Relaxed surfaces of ScCuS2 (Pnma)

Miller indices refer to the conventional cell with roughly a = 12.8 Å, b = 3.8 Å, c = 6.1 Å. A slab's termination, or an adsorbate's site, needn't be the most stable one. Unless it was free, the lattice is the bulk crystal's, which may come from another functional.

A (100) slab (4 Cu, 8 S and 4 Sc atoms), relaxed in r2SCAN:
16
Lattice="3.7582 0 0 0 6.0754 0 0 0 26.6618" pbc="T T F"
S 0.94 1.725 7.453
Sc 2.819 2.842 8.574
Cu 0.94 0.716 9.468
S 0.94 4.493 9.579
S 2.819 1.587 10.735
Cu 2.819 5.355 10.776
Sc 0.94 3.123 11.843
S 2.819 4.46 12.844
S 0.94 1.423 13.818
Sc 2.819 0.085 14.819
Cu 0.94 2.317 15.886
S 0.94 4.624 15.927
S 2.819 1.455 17.082
Cu 2.819 3.754 17.194
Sc 0.94 5.879 18.088
S 2.819 4.763 19.209

A (001) slab (8 Cu, 16 S and 8 Sc atoms), relaxed in r2SCAN:
32
Lattice="3.7582 0 0 0 12.7306 0 0 0 28.6739" pbc="T T F"
Cu 2.819 12.224 7.86
S 0.94 0.659 8.271
S 2.819 10.064 8.276
Sc 0.94 10.929 9.611
Sc 2.819 1.49 9.921
Cu 0.94 6.952 10.901
S 0.94 2.704 11.083
S 2.819 5.837 11.312
S 2.819 12.162 11.262
S 0.94 9.1 11.443
Cu 0.94 0.668 12.111
Sc 0.94 4.685 12.806
Sc 2.819 8.091 12.807
Cu 2.819 12.082 13.57
S 2.819 3.666 14.153
S 0.94 6.9 14.252
S 0.94 0.534 14.422
S 2.819 10.031 14.521
Cu 2.819 5.717 15.104
Sc 2.819 1.726 15.867
Sc 0.94 11.05 15.868
Cu 0.94 7.033 16.563
S 0.94 2.734 17.231
S 2.819 5.797 17.412
S 2.819 12.202 17.362
S 0.94 9.07 17.591
Cu 0.94 0.586 17.773
Sc 2.819 7.855 18.753
Sc 0.94 4.563 19.063
S 2.819 3.699 20.398
S 0.94 7.024 20.403
Cu 2.819 5.859 20.814

A (101) slab (8 Cu, 16 S and 8 Sc atoms), relaxed in r2SCAN:
32
Lattice="3.7582 0 0 0 14.106 0 0 0 25.219" pbc="T T F"
S 0.94 11.465 7.373
Cu 0.94 9.321 7.888
S 0.94 2.509 8.252
Cu 2.819 1.288 8.377
S 2.819 8.473 8.744
Sc 2.819 11.169 8.949
Sc 2.819 4.025 9.333
S 2.819 13.68 9.768
S 0.94 5.599 9.862
Sc 0.94 0.973 10.629
Sc 0.94 8.224 10.582
S 0.94 10.763 10.93
S 2.819 2.734 11.457
Cu 0.94 4.21 11.652
S 2.819 7.814 12.25
Cu 2.819 10.088 12.235
S 0.94 0.035 12.969
Cu 0.94 11.868 12.984
Cu 2.819 3.64 13.567
S 0.94 5.116 13.762
S 2.819 11.193 14.289
Sc 2.819 6.877 14.59
Sc 2.819 13.732 14.637
S 2.819 2.251 15.357
S 0.94 8.276 15.451
Sc 0.94 3.825 15.886
Sc 0.94 10.787 16.27
S 0.94 13.483 16.475
Cu 0.94 6.562 16.842
S 2.819 5.341 16.967
Cu 2.819 12.634 17.331
S 2.819 10.491 17.846

A (011) slab (16 Cu, 32 S and 16 Sc atoms), relaxed in r2SCAN:
64
Lattice="7.1438 0 0 0 12.7306 0 0 0 27.8184" pbc="T T F"
S 4.187 9.129 7.357
S 0.615 9.967 7.357
Sc 2.142 8.317 8.441
Sc 5.714 10.779 8.441
Cu 5.029 7.472 8.495
Cu 1.457 11.623 8.495
S 6.817 0.432 8.992
S 3.245 5.933 8.992
S 7.081 6.879 9.168
S 3.509 12.217 9.168
Sc 4.772 1.499 10.071
Sc 1.2 4.866 10.071
Cu 1.674 0.715 10.166
Cu 5.246 5.65 10.166
S 2.582 2.707 10.648
S 6.154 3.658 10.648
S 2.276 9.071 10.793
S 5.848 10.025 10.793
Cu 3.18 6.998 11.05
Cu 6.752 12.098 11.05
Sc 0.103 8.039 11.537
Sc 3.675 11.057 11.537
S 4.915 0.517 12.317
S 1.343 5.849 12.317
S 5.059 6.882 12.39
S 1.487 12.214 12.39
Sc 2.62 1.728 13.027
Sc 6.192 4.637 13.027
Cu 6.906 0.649 13.447
Cu 3.334 5.716 13.447
S 0.516 2.707 13.947
S 4.088 3.658 13.947
S 0.314 9.072 13.871
S 3.886 10.024 13.871
Cu 1.068 7.014 14.372
Cu 4.64 12.082 14.372
Sc 5.354 8.093 14.792
Sc 1.782 11.003 14.792
S 2.916 0.517 15.429
S 6.487 5.848 15.429
S 3.06 6.882 15.501
S 6.632 12.214 15.501
Sc 0.727 1.674 16.282
Sc 4.299 4.691 16.282
Cu 4.795 0.632 16.768
Cu 1.223 5.733 16.768
S 5.698 2.706 17.025
S 2.126 3.659 17.025
S 5.392 9.072 17.171
S 1.82 10.024 17.171
Cu 6.3 7.08 17.653
Sc 3.202 7.864 17.748
Sc 6.774 11.232 17.748
Cu 2.728 12.015 17.653
S 0.893 0.514 18.65
S 4.465 5.852 18.65
S 1.157 6.797 18.827
S 4.729 12.299 18.827
Cu 2.945 1.107 19.323
Cu 6.517 5.258 19.323
Sc 5.832 1.951 19.378
Sc 2.26 4.414 19.378
S 3.787 2.764 20.461
S 0.215 3.601 20.461
